Relaxed structures: BaPbF4

In BaPbF4, every Pb atom was replaced by Ge, Sr or Sn. Each began in the structure of BaPbF4, and the atoms and the lattice relaxed within its symmetry.

BaPbF4 (P4/mmm), relaxed in PBEsol (VASP):
{"group": "P4/mmm", "cell": {"a": 4.253, "c": 6.005}, "sites": [["Ba", "1a", 0, 0, 0], ["F", "4i", 0, 0.5, 0.2589], ["Pb", "1d", 0.5, 0.5, 0.5]]}

BaPbF4 (P4/mmm), relaxed in MS1 (VASP):
{"group": "P4/mmm", "cell": {"a": 4.304, "c": 6.079}, "sites": [["Ba", "1a", 0, 0, 0], ["F", "4i", 0, 0.5, 0.2596], ["Pb", "1d", 0.5, 0.5, 0.5]]}

BaGeF4 (P4/mmm), unstable to distortion according to a learned potential, relaxed in r2SCAN (GPAW):
{"group": "P4/mmm", "cell": {"a": 4.094, "c": 5.933}, "sites": [["Ba", "1a", 0, 0, 0], ["F", "4i", 0, 0.5, 0.2787], ["Ge", "1d", 0.5, 0.5, 0.5]]}

BaGeF4 (P4/mmm), unstable to distortion according to a learned potential, relaxed in MS1 (VASP):
{"group": "P4/mmm", "cell": {"a": 4.115, "c": 5.931}, "sites": [["Ba", "1a", 0, 0, 0], ["F", "4i", 0, 0.5, 0.2766], ["Ge", "1d", 0.5, 0.5, 0.5]]}

BaSrF4 (P4/mmm), relaxed in PBEsol (VASP):
{"group": "P4/mmm", "cell": {"a": 4.196, "c": 5.986}, "sites": [["Ba", "1a", 0, 0, 0], ["F", "4i", 0, 0.5, 0.2636], ["Sr", "1d", 0.5, 0.5, 0.5]]}

BaSrF4 (P4/mmm), relaxed in r2SCAN (GPAW):
{"group": "P4/mmm", "cell": {"a": 4.237, "c": 6.051}, "sites": [["Ba", "1a", 0, 0, 0], ["F", "4i", 0, 0.5, 0.2651], ["Sr", "1d", 0.5, 0.5, 0.5]]}

BaSrF4 (P4/mmm), relaxed in MS1 (VASP):
{"group": "P4/mmm", "cell": {"a": 4.257, "c": 6.071}, "sites": [["Ba", "1a", 0, 0, 0], ["F", "4i", 0, 0.5, 0.2634], ["Sr", "1d", 0.5, 0.5, 0.5]]}

BaSnF4 (P4/mmm), unstable to distortion according to a learned potential, relaxed in r2SCAN (GPAW):
{"group": "P4/mmm", "cell": {"a": 4.261, "c": 6.007}, "sites": [["Ba", "1a", 0, 0, 0], ["F", "4i", 0, 0.5, 0.2652], ["Sn", "1d", 0.5, 0.5, 0.5]]}

BaSnF4 (P4/mmm), unstable to distortion according to a learned potential, relaxed in MS1 (VASP):
{"group": "P4/mmm", "cell": {"a": 4.267, "c": 6.025}, "sites": [["Ba", "1a", 0, 0, 0], ["F", "4i", 0, 0.5, 0.2641], ["Sn", "1d", 0.5, 0.5, 0.5]]}
